Relaxed surfaces of Sc4C2Cl5 (C2/m)

Miller indices refer to the conventional cell with roughly a = 17.3 Å, b = 3.4 Å, c = 7.1 Å, beta = 103.3°. A slab's termination, or an adsorbate's site, needn't be the most stable one. Unless it was free, the lattice is the bulk crystal's, which may come from another functional.

A (100) slab (4 C, 10 Cl and 8 Sc atoms), relaxed in r2SCAN+rVV10:
22
Lattice="3.4636 0 0 0 7.0667 0 0 0 29.5212" pbc="T T F"
Cl 0 3.117 6.825
Sc 1.732 1.624 7.83
Cl 0 6.812 7.809
C 1.732 1.798 9.823
Sc 0 0.308 10.483
Cl 1.732 5.261 10.586
Sc 0 3.162 10.718
C 1.732 1.705 11.229
Sc 1.732 1.723 13.233
Cl 0 3.561 13.359
Cl 0 6.898 13.521
Cl 1.732 1.654 16
Cl 1.732 4.99 16.162
Sc 0 6.829 16.288
C 0 6.847 18.292
Sc 1.732 5.389 18.803
Cl 0 3.291 18.935
Sc 1.732 1.177 19.038
C 0 6.754 19.698
Cl 1.732 1.74 21.712
Sc 0 6.927 21.691
Cl 1.732 5.435 22.696

A (001) slab (8 C, 20 Cl and 16 Sc atoms), relaxed in r2SCAN+rVV10:
44
Lattice="6.9272 0 0 1.7318 8.7133 0 0 0 28.7074" pbc="T T F"
Cl 6.922 0.016 7.644
Cl 1.722 3.064 8.459
Cl 5.203 3.076 8.462
Sc 1.624 0.589 9.502
Sc 5.3 0.601 9.502
Cl 3.442 6.092 9.675
Cl 6.946 6.081 9.681
Sc 3.46 3.397 10.289
Sc 6.929 3.416 10.307
C 3.463 1.46 10.77
C 3.463 0.066 10.937
C 6.926 1.487 10.859
C 6.925 0.092 11.064
Sc 5.193 6.842 11.427
Sc 1.732 6.846 11.482
Cl 5.187 4.173 12.049
Cl 1.738 4.17 12.059
Sc 1.764 0.947 12.329
Sc 5.161 0.943 12.331
Cl 3.481 7.14 13.286
Cl 6.908 7.137 13.286
Cl 3.464 1.512 14.346
Cl 6.927 1.506 14.361
Cl 1.715 4.591 15.421
Cl 5.215 4.594 15.422
Sc 1.7 2.071 16.378
Sc 5.229 2.075 16.377
Cl 3.457 7.561 16.649
Cl 6.936 7.558 16.658
Sc 3.464 4.886 17.225
Sc 6.93 4.889 17.28
C 3.466 2.926 17.643
C 3.465 1.531 17.848
C 6.928 2.952 17.771
C 6.928 1.558 17.938
Sc 1.735 8.334 18.418
Sc 5.194 8.315 18.4
Cl 1.754 5.639 19.033
Cl 5.177 5.65 19.026
Sc 1.84 2.428 19.205
Sc 5.091 2.417 19.206
Cl 3.474 8.667 20.248
Cl 6.92 8.655 20.246
Cl 3.469 3.001 21.064

A (11-2) slab (10 C, 25 Cl and 20 Sc atoms), relaxed in r2SCAN+rVV10:
55
Lattice="8.8838 0 0 2.8304 9.4822 0 0 0 25.2662" pbc="T T F"
Cl 3.689 3.924 7.135
Cl 7.647 5.444 7.236
Cl 6.145 0.768 7.537
Cl 5.792 8.432 7.507
Sc 10.37 5.167 7.644
Cl 9.494 2.293 7.708
C 2.789 6.948 7.715
C 10.331 7.328 7.734
Sc 4.596 6.117 7.769
Sc 8.389 7.773 7.794
Sc 11.443 9.311 8.02
Sc 2.253 7.26 10.003
Sc 6.211 0.731 10.13
Cl 3.59 1.49 10.052
Cl 6.865 3.184 10.061
Sc 5.345 8.625 10.141
C 3.442 9.253 10.135
C 8.124 0.107 10.22
Cl 10.254 4.68 10.173
Cl 4.731 6.136 10.244
Sc 9.331 2.088 10.35
Cl 7.982 7.81 10.261
Sc 0.091 0.089 12.379
Sc 3.198 1.463 12.649
C 1.291 2.076 12.601
Sc 6.906 3.028 12.618
Cl 4.277 3.808 12.589
Cl 7.553 5.479 12.594
Cl 10.909 6.986 12.633
Cl 5.828 0.683 12.677
C 8.814 2.414 12.665
Cl 5.382 8.493 12.672
Sc 10.014 4.402 12.887
Sc 0.774 2.402 14.916
C 1.98 4.383 15.046
Cl 4.952 6.163 15.005
Cl 8.204 7.836 15.022
Sc 3.893 3.759 15.136
C 9.493 4.72 15.131
Sc 7.59 5.348 15.125
Cl 11.565 9.293 15.093
Cl 3.24 1.306 15.205
Cl 6.515 3 15.214
Sc 10.682 6.713 15.264
Sc 1.492 4.662 17.246
Sc 4.546 6.199 17.472
C 2.604 6.645 17.532
Sc 8.339 7.856 17.497
Cl 9.494 2.197 17.558
C 10.146 7.024 17.551
Sc 11.449 8.806 17.622
Cl 3.959 3.722 17.729
Cl 7.143 5.541 17.76
Cl 5.288 8.529 18.031
Cl 6.415 0.567 18.131

A (112) slab (10 C, 25 Cl and 20 Sc atoms), relaxed in r2SCAN+rVV10:
55
Lattice="8.8838 0 0 0.1296 9.8948 0 0 0 26.0997" pbc="T T F"
Cl 5.603 7.421 6.805
Cl 4.867 2.356 7.282
Sc 5.228 9.74 7.532
C 6.903 0.016 8.228
Sc 7.711 7.837 8.267
Cl 7.579 4.804 8.357
Cl 1.316 7.266 8.501
C 8.233 0.001 8.619
Sc 7.426 2.214 8.654
Cl 1.574 2.321 9.06
Sc 1.32 9.609 9.293
Cl 4.205 4.927 9.746
Cl 3.953 9.659 9.694
Sc 4.249 2.398 9.816
C 6.124 2.334 10.528
Sc 6.989 0.154 10.604
Cl 6.901 7.325 10.682
Sc 6.676 4.575 10.837
C 7.484 2.398 10.911
Sc 0.521 2.339 11.498
Cl 0.891 4.895 11.486
Cl 0.665 9.664 11.671
Cl 3.493 7.356 12.147
Cl 3.161 2.258 12.156
Sc 3.54 4.822 12.224
Sc 6.277 2.572 12.856
C 5.441 4.76 12.863
Cl 6.183 9.735 13.05
C 6.795 4.814 13.236
Sc 5.96 7.002 13.244
Sc 8.697 4.752 13.875
Cl 0.192 7.316 13.944
Cl 8.744 2.219 13.953
Cl 2.817 9.805 14.429
Cl 2.462 4.679 14.614
Sc 2.831 7.236 14.602
C 4.752 7.177 15.189
Sc 5.56 4.999 15.263
Cl 5.335 2.249 15.418
Sc 5.247 9.42 15.496
C 6.113 7.241 15.572
Sc 7.988 7.177 16.283
Cl 8.031 4.647 16.354
Cl 8.413 9.811 16.406
Sc 2.163 9.86 16.806
Cl 1.778 7.253 17.039
Sc 4.81 7.361 17.446
C 4.003 9.573 17.48
Cl 2.037 2.308 17.598
Cl 4.657 4.771 17.743
Sc 4.525 1.738 17.832
C 5.334 9.558 17.872
Sc 7.138 9.729 18.567
Cl 7.369 7.219 18.818
Cl 6.633 2.153 19.295

A (51-2) slab (12 C, 30 Cl and 24 Sc atoms), relaxed in r2SCAN+rVV10:
66
Lattice="9.8957 0 0 2.5055 9.8125 0 0 0 28.7876" pbc="T T F"
Cl 7.807 0.848 7.259
Cl 4.928 9.06 7.38
Sc 2.597 9.603 7.877
C 2.26 7.874 8.766
Sc 4.349 7.186 9.081
Cl 7.41 7.248 9.075
C 2.282 6.675 9.47
Sc 9.982 7.232 9.494
Cl 4.879 1.127 9.59
Sc 7.41 0.99 9.798
Cl 10.005 1.143 9.95
Cl 4.872 4.758 10.115
Cl 9.757 4.771 10.391
Sc 2.41 5.006 10.551
C 9.852 9.108 10.824
Sc 2.174 8.477 11.074
Cl 4.888 8.51 11.233
Sc 7.629 8.647 11.347
C 9.858 7.946 11.622
Cl 2.426 2.637 11.7
Sc 4.955 2.285 11.876
Cl 7.477 2.426 11.861
Cl 7.255 6.105 12.5
Sc 9.792 6.175 12.574
Cl 2.523 6.046 12.826
C 4.891 0.586 12.928
Sc 9.651 9.745 13.068
Cl 12.381 9.786 13.391
C 7.46 9.22 13.694
Sc 5.214 9.754 13.658
Cl 9.884 3.808 13.863
Cl 5.066 3.699 13.998
Sc 2.544 3.593 14.149
Sc 7.433 7.45 14.639
Cl 4.911 7.344 14.789
Cl 9.988 7.235 14.924
Sc 4.762 1.289 15.129
C 2.516 1.822 15.093
Cl 7.491 1.257 15.397
Sc 10.221 1.297 15.72
C 2.58 0.644 15.859
Cl 7.453 4.997 15.962
Sc 10.08 4.868 16.213
Cl 2.722 4.937 16.287
Cl 2.499 8.617 16.926
Sc 5.021 8.758 16.911
Cl 7.55 8.406 17.087
C 10.014 3.097 17.166
Sc 2.348 2.396 17.441
Cl 5.088 2.533 17.554
Sc 7.802 2.566 17.714
C 10.021 1.935 17.964
Sc 7.567 6.037 18.236
Cl 10.115 6.272 18.397
Cl 5.104 6.285 18.673
Cl 7.362 0.087 18.837
Sc 0.061 0.241 18.99
Cl 2.592 0.104 19.197
Sc 9.89 3.811 19.294
C 7.694 4.368 19.318
Cl 2.567 3.795 19.712
Sc 5.628 3.856 19.707
C 7.716 3.169 20.021
Sc 7.379 1.44 20.91
Cl 5.049 1.983 21.408
Cl 9.56 0.382 21.528

A (11-1) slab (16 C, 40 Cl and 32 Sc atoms), relaxed in r2SCAN+rVV10:
88
Lattice="8.8838 0 0 4.3104 15.138 0 0 0 27.2942" pbc="T T F"
Cl 5.006 9.343 7.347
Cl 8.841 0.324 7.645
Cl 3.22 1.647 7.593
Cl 6.59 3.253 8.018
Cl 9.186 10.719 7.968
Sc 11.796 10.471 8.274
Sc 0.98 2.562 8.385
Sc 6.011 11.203 8.69
Sc 4.009 3.615 8.836
C 2.13 4.321 9.018
C 4.234 12.033 8.959
C 9.643 4.604 9.132
C 11.781 12.407 9.123
Cl 7.258 13.412 9.236
Sc 7.699 5.068 9.318
Sc 9.836 12.805 9.313
Cl 5.063 5.956 9.404
Cl 8.346 7.483 9.852
Sc 12.896 14.168 9.916
Cl 6.085 0.058 9.973
Sc 1.918 6.384 10.01
Cl 2.78 8.941 10.382
Cl 0.753 1.438 10.693
Cl 6.174 10.341 11.01
Cl 4.087 2.781 11.178
Sc 3.701 11.525 11.188
Sc 1.611 3.881 11.286
Cl 9.476 11.935 11.637
Cl 7.294 4.318 11.674
Sc 6.812 12.714 11.777
Sc 4.695 5.153 11.903
C 4.92 13.349 11.961
C 2.78 5.732 12.061
C 10.288 6.009 12.216
C 12.445 13.655 12.168
Sc 8.371 6.612 12.319
Sc 10.531 14.238 12.351
Cl 7.892 14.928 12.539
Cl 5.769 7.39 12.555
Sc 2.598 7.844 13.005
Cl 9.026 8.949 13.031
Sc 0.461 0.28 13.088
Cl 6.89 1.403 13.176
Cl 3.493 10.344 13.558
Cl 1.363 2.796 13.736
Cl 6.85 11.737 14.118
Sc 4.395 12.86 14.206
Cl 4.714 4.19 14.264
Sc 2.258 5.296 14.289
Cl 7.971 5.75 14.74
Cl 10.158 13.349 14.755
Sc 7.519 14.04 14.943
Sc 5.368 6.528 14.975
C 3.452 7.131 15.078
C 5.605 14.623 15.126
C 10.959 7.407 15.233
C 13.13 14.929 15.333
Sc 9.045 7.987 15.391
Sc 6.928 0.426 15.517
Cl 6.445 8.822 15.62
Cl 4.264 1.205 15.657
Sc 3.245 9.259 16.008
Sc 1.155 1.615 16.106
Cl 9.653 10.359 16.116
Cl 7.566 2.799 16.284
Cl 4.103 11.702 16.601
Cl 2.076 4.199 16.913
Sc 2.938 6.756 17.285
Cl 7.655 13.082 17.321
Cl 5.394 5.657 17.443
Sc 5.154 14.11 17.378
Cl 8.677 7.184 17.89
Sc 3.903 0.335 17.981
Sc 6.04 8.072 17.976
Cl 10.792 14.866 18.058
C 1.958 0.732 18.171
C 4.097 8.535 18.163
C 0.622 1.107 18.335
C 2.726 8.819 18.276
Sc 9.731 9.525 18.458
Sc 7.729 1.937 18.604
Sc 3.876 10.578 18.909
Sc 1.944 2.669 19.02
Cl 4.554 2.421 19.326
Cl 7.15 9.887 19.277
Cl 4.899 12.816 19.65
Cl 10.519 11.493 19.701
Cl 8.734 3.797 19.947

A (40-1) slab (6 C, 15 Cl and 12 Sc atoms), relaxed in r2SCAN+rVV10 with the first 16 atoms held:
33
Lattice="3.4636 0 0 1.7318 14.9359 0 0 0 30.1012" pbc="T T F"
Cl 1.732 11.827 12.253
Sc 3.464 1.352 12.841
Cl 3.464 5.807 13.037
Sc 3.464 10.261 13.233
Cl 3.464 14.722 13.821
Sc 1.732 4.142 14.332
C 3.464 2.542 14.449
Cl 1.732 8.918 14.596
Cl 3.464 11.825 15.505
C 3.464 3.264 15.653
Sc 1.732 1.664 15.769
Cl 1.732 6.02 16.28
Sc 1.732 10.482 16.868
Cl 0 0 17.064
Sc 3.464 4.454 17.26
Cl 3.464 8.916 17.849
Cl 1.732 7.747 7.222
Sc 3.464 7.061 8.864
Cl 3.464 11.362 9.07
Cl 1.732 5.499 9.897
Sc 1.732 10.006 10.295
C 3.464 8.293 10.443
Cl 1.732 2.257 11.293
C 3.464 9.059 11.625
Sc 1.732 7.471 11.775
Sc 3.464 13.279 18.339
C 1.732 11.689 18.475
Cl 1.732 3.624 18.859
Sc 3.464 10.797 19.698
C 1.732 12.391 19.701
Cl 1.732 0.268 20.24
Sc 1.732 13.635 21.279
Cl 3.464 13.035 22.968

A (40-1) slab (10 C, 25 Cl and 20 Sc atoms), relaxed in r2SCAN+rVV10 with the first 16 atoms held:
55
Lattice="3.4636 0 0 1.7318 14.9359 0 0 0 38.1562" pbc="T T F"
Cl 1.732 6.02 16.28
Sc 1.732 10.482 16.868
Cl 0 0 17.064
Sc 3.464 4.454 17.26
Cl 3.464 8.916 17.849
Sc 3.464 13.272 18.36
C 1.732 11.672 18.476
Cl 1.732 3.111 18.624
Cl 3.464 6.018 19.532
C 1.732 12.394 19.68
Sc 3.464 10.793 19.797
Cl 1.732 0.214 20.308
Sc 1.732 4.675 20.896
Cl 1.732 9.129 21.092
Sc 1.732 13.584 21.288
Cl 3.464 3.109 21.876
Cl 1.732 7.536 7.251
Sc 3.464 6.958 8.932
Cl 3.464 11.324 9.024
Cl 1.732 5.444 10.04
Sc 1.732 9.995 10.274
C 3.464 8.268 10.449
Cl 1.732 2.051 11.191
C 3.464 9.074 11.602
Sc 1.732 7.499 11.827
Cl 1.732 11.865 12.234
Sc 3.464 1.339 12.83
Cl 3.464 5.873 13.139
Sc 3.464 10.29 13.192
Cl 3.464 14.72 13.857
C 3.464 2.568 14.414
Sc 1.732 4.187 14.373
Cl 1.732 8.929 14.553
Cl 3.464 11.816 15.507
C 3.464 3.274 15.634
Sc 1.732 1.69 15.774
Sc 3.464 7.44 22.378
C 1.732 5.858 22.522
Cl 3.464 12.242 22.668
Cl 3.464 0.208 23.579
C 1.732 6.565 23.742
Sc 3.464 4.946 23.778
Cl 3.464 9.349 24.31
Sc 3.464 13.776 24.928
Cl 1.732 3.289 25.039
Sc 1.732 7.787 25.327
Cl 1.732 12.196 26.018
Sc 3.464 1.653 26.329
C 1.732 0.071 26.517
Cl 3.464 7.111 26.993
C 1.732 0.807 27.724
Sc 1.732 14.151 27.756
Cl 3.464 3.639 28.176
Sc 1.732 2.102 29.26
Cl 3.464 1.55 30.966

A (20-1) slab (4 C, 10 Cl and 8 Sc atoms), relaxed in r2SCAN+rVV10 with the first 7 atoms held:
22
Lattice="3.4636 0 0 1.7318 9.9782 0 0 0 27.2992" pbc="T T F"
Sc 1.732 1 11.793
Sc 3.464 4.154 12.031
Cl 3.464 6.502 13.479
Cl 0 0 13.65
Cl 1.732 3.476 13.821
Sc 1.732 5.824 15.268
Sc 3.464 8.978 15.506
Cl 3.464 9.404 7.414
Sc 1.732 9.506 9.206
Sc 1.732 2.736 9.563
C 3.464 1.28 10.188
Cl 1.732 5.195 10.417
Cl 3.464 8.48 10.772
C 3.464 2.406 11.041
C 1.732 7.563 16.261
Cl 1.732 1.515 16.503
Cl 3.464 4.751 16.764
C 1.732 8.73 17.046
Sc 3.464 7.209 17.859
Sc 3.464 0.481 18.058
Cl 1.732 6.441 19.508
Cl 1.732 0.402 19.827

A (31-2) slab (10 C, 25 Cl and 20 Sc atoms), relaxed in r2SCAN+rVV10:
55
Lattice="9.8957 0 0 -4.9656 8.8463 0 0 0 26.2164" pbc="T T F"
Cl -0.011 1.359 7.065
Cl 5.046 2.026 7.327
Sc 7.537 1.718 7.7
C 2.352 8.701 8.23
Sc 4.416 7.991 8.374
Cl -2.514 8.082 8.407
C 2.353 7.383 8.653
Sc 0.134 8.136 8.697
Cl 4.909 5.342 8.816
Cl -0.126 5.405 8.998
Sc 2.431 5.5 9.253
Cl 2.401 2.88 9.714
Sc 4.97 2.559 9.878
Cl 7.529 2.671 9.982
C 4.897 0.661 10.512
Sc 2.18 8.823 10.577
Cl 4.899 8.802 10.771
C -0.013 8.176 10.986
Sc -2.243 8.741 10.954
Cl -2.599 6.133 11.451
Sc -0.065 6.221 11.467
Cl 2.536 5.948 11.713
Cl -0.023 3.606 12.186
Sc 2.521 3.264 12.344
Cl 5.049 3.406 12.278
Sc 4.742 0.762 12.804
C 2.485 1.333 12.871
Cl 7.471 0.673 13.108
C 2.562 0.014 13.345
Sc 0.305 0.584 13.412
Cl 4.928 6.787 13.938
Sc -2.441 6.928 13.873
Cl 0.103 6.587 14.03
Cl 7.441 4.245 14.503
Sc 0.146 3.972 14.75
Cl 2.68 4.06 14.765
C 0.093 2.017 15.231
Sc 2.324 1.452 15.262
Cl 5.078 1.391 15.445
Sc 7.797 1.37 15.639
C 0.149 0.686 15.705
Cl 2.448 7.522 16.234
Sc 5.006 7.634 16.339
Cl -2.32 7.313 16.502
Sc -2.35 4.693 16.964
Cl 0.207 4.788 17.218
Cl 5.068 4.851 17.4
Sc -0.053 2.057 17.519
C 7.624 2.809 17.563
Cl 2.595 2.11 17.81
Sc 5.56 2.202 17.842
C 7.624 1.492 17.987
Sc 2.439 8.475 18.516
Cl 4.931 8.167 18.89
Cl 0.091 8.833 19.151

A (60-1) slab (8 C, 20 Cl and 16 Sc atoms), relaxed in r2SCAN+rVV10 with the first 25 atoms held:
44
Lattice="3.4636 0 0 1.7318 21.1299 0 0 0 30.535" pbc="T T F"
Cl 1.732 6.876 12.043
Cl 3.464 12.936 12.421
Cl 1.732 18.995 12.798
Cl 1.732 3.711 13.144
C 3.464 9.462 13.184
Sc 1.732 11.055 13.375
Sc 3.464 17.271 13.462
Sc 3.464 2.133 14.226
Sc 1.732 8.348 14.313
C 3.464 9.941 14.504
Cl 1.732 15.692 14.544
Cl 1.732 0.409 14.89
Cl 3.464 6.468 15.268
Cl 1.732 12.527 15.645
C 3.464 2.994 16.031
Cl 3.464 18.373 15.991
Sc 1.732 4.587 16.222
Sc 3.464 10.803 16.309
Sc 1.732 16.795 17.073
Sc 1.732 1.881 17.16
C 3.464 3.473 17.351
Cl 1.732 9.225 17.391
Cl 3.464 15.071 17.737
Cl 0 0 18.114
Cl 1.732 6.059 18.492
Cl 1.732 15.905 7.064
Sc 3.464 14.949 8.569
Cl 1.732 13.221 9.293
Cl 3.464 19.151 9.589
Cl 1.732 9.732 9.98
C 3.464 15.872 10.347
Sc 1.732 17.578 10.531
Sc 3.464 8.609 11.384
Sc 1.732 14.812 11.505
C 3.464 16.398 11.653
C 1.732 17.672 18.881
Sc 3.464 19.258 19.051
Sc 3.464 4.323 19.151
Sc 3.464 16.561 19.914
C 1.732 18.128 20.218
Cl 1.732 3.198 20.559
Cl 3.464 20.783 21.284
Sc 1.732 19.046 22.005
Cl 3.464 18.134 23.548

A (311) slab (10 C, 25 Cl and 20 Sc atoms), relaxed in r2SCAN+rVV10:
55
Lattice="7.8698 0 0 0.6159 10.126 0 0 0 29.7531" pbc="T T F"
Cl 7.894 5.188 7.403
Cl 1.263 1.641 7.887
C 1.944 7.931 8.935
Sc 7.986 6.997 9.193
Sc 0.627 3.755 9.299
Sc 2.037 9.813 9.49
Cl 5.405 6.79 9.788
Cl 6.143 3.256 10.009
Sc 2.802 6.781 10.375
Cl 7.574 9.802 10.539
C 0.819 5.333 10.576
Cl 1.606 2.178 11.18
C 0.713 6.481 11.39
Sc 6.539 5.352 11.721
Cl 3.072 8.962 11.723
Sc 7.069 2.012 12.047
Cl 3.917 5.094 12.342
Sc 0.71 8.207 12.415
Cl 4.645 1.52 12.652
Sc 1.251 4.779 12.847
C 7.119 3.64 13.203
Cl 6.147 8.059 13.235
Cl 0.099 0.406 13.855
C 7.054 4.827 13.952
Sc 5.043 3.644 14.288
Cl 1.652 7.014 14.453
Sc 5.526 0.293 14.687
Cl 2.388 3.388 14.877
Sc 7.121 6.484 15.066
Cl 3.741 9.889 15.3
Sc 7.603 3.132 15.465
C 5.592 1.949 15.801
Cl 4.677 6.371 15.898
Cl 7.116 8.843 16.518
C 5.527 3.137 16.55
Sc 3.525 1.997 16.906
Cl 8.001 5.257 17.102
Sc 4.682 8.696 17.338
Cl 0.859 1.683 17.411
Sc 5.578 4.765 17.706
Sc 6.107 1.424 18.032
Cl 2.321 7.941 18.03
C 4.064 0.296 18.363
Cl 3.17 4.599 18.573
C 3.957 1.444 19.177
Cl 5.688 7.101 19.214
Sc 2.59 10.122 19.378
Cl 6.503 3.521 19.744
Cl 7.857 10.113 19.966
Sc 3.356 7.09 20.263
Sc 4.149 3.022 20.454
Sc 5.276 9.906 20.56
C 3.449 8.972 20.818
Cl 3.513 5.136 21.866
Cl 4.752 1.589 22.35

A (30-1) slab (10 C, 25 Cl and 20 Sc atoms), relaxed in r2SCAN+rVV10 with the first 35 atoms held:
55
Lattice="3.4636 0 0 0 24.3999 0 0 0 31.7411" pbc="T T F"
Sc 0 16.159 11.853
Cl 0 11.405 12.381
Sc 1.732 3.635 12.492
Cl 1.732 23.654 12.707
C 0 2.076 12.871
Sc 1.732 19.157 12.863
Cl 1.732 14.731 13.405
C 0 2.986 13.939
Sc 1.732 10.306 13.947
Cl 1.732 5.808 14.103
Sc 1.732 1.428 14.318
Cl 0 18.057 14.43
Cl 1.732 21.074 14.846
Sc 0 13.303 14.957
Cl 0 8.923 15.172
Sc 0 4.426 15.329
C 1.732 11.745 15.336
Cl 0 0 15.871
C 1.732 12.655 16.405
Sc 0 19.974 16.412
Cl 0 15.477 16.569
Sc 0 11.096 16.784
Cl 1.732 3.326 16.895
Cl 0 6.343 17.311
Sc 1.732 22.972 17.423
Cl 1.732 18.592 17.638
Sc 1.732 14.094 17.794
C 0 21.413 17.802
Cl 1.732 9.669 18.336
Sc 1.732 5.243 18.878
C 0 22.324 18.87
Cl 1.732 0.746 19.034
Sc 1.732 20.765 19.249
Cl 0 12.995 19.36
Sc 0 8.241 19.888
Cl 0 15.791 7.223
Sc 1.732 15.391 8.974
Cl 1.732 1.085 9.725
Sc 0 18.394 10.122
Cl 0 13.993 10.213
C 1.732 16.832 10.368
Sc 0 0.647 11.466
C 1.732 17.708 11.476
Cl 0 20.565 11.556
Cl 0 3.833 20.062
C 1.732 6.683 20.271
Sc 0 23.753 20.272
Cl 0 19.576 20.659
C 1.732 7.616 21.322
Cl 0 10.437 21.496
Sc 0 5.941 21.727
Cl 1.732 23.21 21.959
Sc 1.732 9.04 22.728
Cl 1.732 4.791 23.14
Cl 0 8.553 24.439

A (11-1) slab (8 C, 20 Cl and 16 Sc atoms), relaxed in r2SCAN+rVV10 with the first 19 atoms held:
44
Lattice="7.8698 0 0 -2.4329 8.5442 0 0 0 26.7186" pbc="T T F"
Cl 4.081 3.115 11.124
Sc 3.693 0.438 11.165
Cl 1.653 5.84 11.63
Sc 1.662 3.092 11.872
C 1.607 1.098 12.017
C -0.743 8.25 12.179
Sc -0.798 6.256 12.324
Cl -0.789 3.508 12.566
Sc 7.474 0.366 13.031
Cl 4.653 6.233 13.072
Cl 4.821 0.536 13.647
Cl 2.557 3.383 14.223
Sc 2.168 0.706 14.263
Cl 0.129 6.108 14.728
Sc 0.137 3.36 14.97
C 0.082 1.366 15.116
C -2.267 8.518 15.277
Sc 5.548 6.524 15.422
Cl 5.556 3.776 15.664
Cl 5.419 2.563 7.518
Cl 5.215 8.443 7.635
Cl 2.995 5.544 8.061
Sc 5.145 0.136 8.306
Sc 3.325 2.822 8.76
C 3.152 0.83 8.956
C 0.779 7.98 9.07
Sc 0.852 5.985 9.256
Cl 0.816 3.251 9.363
Sc 1.141 0.04 9.864
Cl -1.606 5.893 9.91
Cl 6.301 0.292 10.625
Sc 5.95 0.635 16.084
Cl 3.096 6.494 16.205
Cl 3.294 0.818 16.849
Sc 0.68 1.017 17.264
Cl 1.067 3.698 17.383
Sc 6.459 3.622 17.989
Cl -1.506 6.291 18.001
C 6.621 1.642 18.187
C 6.636 0.249 18.329
Sc 3.873 6.848 18.532
Sc 4.751 1.078 18.997
Cl 4.277 3.689 19.322
Cl 1.798 7.279 19.881

A (71-2) slab (12 C, 30 Cl and 24 Sc atoms), relaxed in r2SCAN+rVV10 with the first 32 atoms held:
66
Lattice="9.8957 0 0 0.0808 11.2494 0 0 0 28.3569" pbc="T T F"
Sc 7.383 0.433 11.486
Cl 0.018 0.534 11.47
Cl 4.952 4.132 11.549
Sc 7.646 8.083 11.626
C 9.911 7.507 11.853
C 7.42 10.141 12.76
Sc 9.685 9.565 12.987
Cl 2.403 2.266 13.065
Cl 7.337 5.864 13.143
Sc 9.867 5.966 13.128
Cl 2.505 9.632 13.243
Cl 7.489 2.152 13.342
Sc 4.959 2.05 13.357
Cl 2.527 5.749 13.42
Sc 5.221 9.7 13.498
C 7.487 9.124 13.725
C 4.915 0.509 14.632
Cl 9.874 3.883 14.936
Sc 7.261 11.182 14.859
Cl 4.912 7.481 15.015
Sc 7.443 7.583 15
Cl 0 0 15.114
Sc 2.534 3.667 15.229
Cl 5.064 3.769 15.214
Cl 0.102 7.367 15.292
Sc 2.716 0.068 15.37
C 5.062 10.741 15.597
C 2.49 2.126 16.503
Sc 4.755 1.55 16.731
Cl 7.45 5.5 16.808
Cl 2.488 9.098 16.886
Sc 5.018 9.2 16.871
Cl 0.429 9.285 7.161
Cl 4.984 7.848 7.602
Sc 2.631 8.402 7.949
C 2.321 6.843 9.123
Cl 7.63 10.861 9.094
Sc 4.422 6.293 9.603
Cl 7.41 6.346 9.585
Sc 9.951 10.045 9.594
Cl 2.625 10.153 9.714
Sc 0.148 6.409 9.905
C 2.358 5.781 10.022
C 9.841 8.521 10.873
Cl 4.894 0.624 11.245
Sc 2.21 7.908 11.25
Cl 9.778 4.153 11.276
Sc 2.447 4.33 11.393
Cl 4.928 7.993 11.435
Cl 7.473 1.639 16.922
Sc 0.059 5.303 16.964
Sc 0.295 1.724 17.107
Cl 2.623 5.479 17.08
Cl 7.507 9.008 17.112
C 2.561 1.111 17.484
C 0.148 3.851 18.335
Sc 2.358 3.224 18.452
Cl 9.857 10.729 18.643
Cl 4.991 3.286 18.771
Sc 7.979 3.34 18.754
Sc 2.531 10.837 18.763
C 0.184 2.789 19.234
Cl 4.852 10.021 19.262
Sc 9.77 1.231 20.408
Cl 7.417 1.785 20.755
Cl 2.076 0.347 21.196

A (201) slab (6 C, 15 Cl and 12 Sc atoms), relaxed in r2SCAN+rVV10 with the first 18 atoms held:
33
Lattice="3.4636 0 0 1.7318 12.3352 0 0 0 31.2544" pbc="T T F"
Sc 1.732 8.625 11.82
Cl 3.464 1.027 12.327
Sc 3.464 5.819 12.715
Cl 3.464 10.229 13.189
Sc 1.732 2.303 13.663
Cl 1.732 7.095 14.051
Sc 1.732 11.832 14.558
Cl 3.464 3.909 14.704
C 1.732 0.968 15.152
C 3.464 12.269 16.102
Cl 1.732 9.328 16.55
Sc 3.464 1.404 16.696
Cl 3.464 6.142 17.203
Sc 3.464 10.934 17.591
Cl 1.732 3.008 18.066
Sc 1.732 7.417 18.54
Cl 1.732 12.209 18.928
Sc 3.464 4.612 19.435
Cl 1.732 7.386 7.427
Cl 1.732 10.832 8.1
Sc 3.464 9.068 8.426
Sc 1.732 6.563 9.903
C 3.464 8.172 10.23
C 3.464 7.204 11.258
Cl 1.732 4.252 11.524
Cl 3.464 9.042 19.558
C 1.732 6.058 20.014
C 1.732 5.026 20.971
Sc 3.464 6.532 21.647
Cl 3.464 2.004 21.675
Sc 1.732 3.651 22.409
Cl 1.732 7.922 22.825
Cl 3.464 4.803 23.846
